Relaxed structures from a DFT study of these cases:
- a 2-atom Re cluster on W(110)
- a single Re adatom on W(110)
- a 3-atom Re cluster on W(110)
- a 4-atom Re cluster on W(110)
- a 5-atom Re cluster on W(110)
- a 6-atom Re cluster on W(110)

They can include metastable forms and reference structures, such as a clean host or a free molecule. Learned potentials proposed many of the starting structures, and made any amorphous part.

A slab (Re6W96), relaxed in PBEsol with the first 48 atoms held:
102
Lattice="10.9275 -7.7269 0 7.285 10.3025 0 0 0 25.1433" pbc="T T F"
W 7.285 -5.151 1.995
W 10.017 -5.151 1.995
W 3.643 -2.575 1.995
W 6.375 -2.575 1.995
W 9.106 -2.575 1.995
W 11.838 -2.575 1.995
W 0 0 1.995
W 2.732 0 1.995
W 5.464 0 1.995
W 8.195 0 1.995
W 10.927 0 1.995
W 13.659 0 1.995
W 1.821 2.575 1.995
W 4.553 2.575 1.995
W 7.285 2.575 1.995
W 10.017 2.575 1.995
W 12.749 2.575 1.995
W 15.481 2.575 1.995
W 3.643 5.151 1.995
W 6.375 5.151 1.995
W 9.106 5.151 1.995
W 11.838 5.151 1.995
W 5.464 7.727 1.995
W 8.195 7.727 1.995
W 9.106 -6.439 4.227
W 5.464 -3.863 4.227
W 8.195 -3.863 4.227
W 10.927 -3.863 4.227
W 1.821 -1.288 4.227
W 4.553 -1.288 4.227
W 7.285 -1.288 4.227
W 10.017 -1.288 4.227
W 12.749 -1.288 4.227
W 0.911 1.288 4.227
W 3.643 1.288 4.227
W 6.375 1.288 4.227
W 9.106 1.288 4.227
W 11.838 1.288 4.227
W 14.57 1.288 4.227
W 2.732 3.863 4.227
W 5.464 3.863 4.227
W 8.195 3.863 4.227
W 10.927 3.863 4.227
W 13.659 3.863 4.227
W 4.553 6.439 4.227
W 7.285 6.44 4.227
W 10.017 6.44 4.227
W 6.375 9.015 4.227
W 7.287 -5.144 6.45
W 10.022 -5.138 6.441
W 11.819 -2.589 6.434
W 0.012 0.014 6.442
W 13.642 -0.019 6.425
W 4.556 2.556 6.443
W 15.496 2.591 6.438
W 3.628 5.118 6.432
W 8.204 7.746 6.444
W 6.373 -2.572 6.456
W 9.092 -2.564 6.459
W 2.742 -0.004 6.46
W 5.469 -0.003 6.457
W 8.19 0.013 6.462
W 10.912 -0.003 6.452
W 16.389 0.006 6.484
W 1.824 2.565 6.454
W 7.284 2.588 6.48
W 10.02 2.584 6.488
W 12.761 2.565 6.495
W 11.843 5.14 6.479
W 6.375 5.153 6.48
W 9.108 5.16 6.498
W 10.935 7.719 6.464
W 9.161 -6.361 8.611
W 5.467 -3.858 8.624
W 10.911 -3.858 8.585
W 8.173 -3.834 8.611
W 12.681 -1.365 8.597
W 15.389 -1.406 8.638
W 1.844 -1.286 8.593
W 4.562 -1.292 8.609
W 7.281 -1.275 8.617
W 9.986 -1.265 8.617
W 0.933 1.28 8.609
W 3.668 1.285 8.604
W 6.381 1.3 8.623
W 9.091 1.322 8.636
W 2.715 3.818 8.596
W 10.038 6.423 8.631
W 11.774 1.238 8.705
W 14.582 1.254 8.676
W 10.984 3.831 8.722
W 5.457 3.866 8.697
W 8.211 3.9 8.715
W 13.707 3.932 8.701
W 7.29 6.483 8.73
W 6.447 9.071 8.685
Re 13.569 -0.168 10.635
Re 15.662 2.595 10.599
Re 6.276 5.323 10.565
Re 16.112 -0.028 10.662
Re 13.163 2.279 10.683
Re 14.734 1.162 12.349
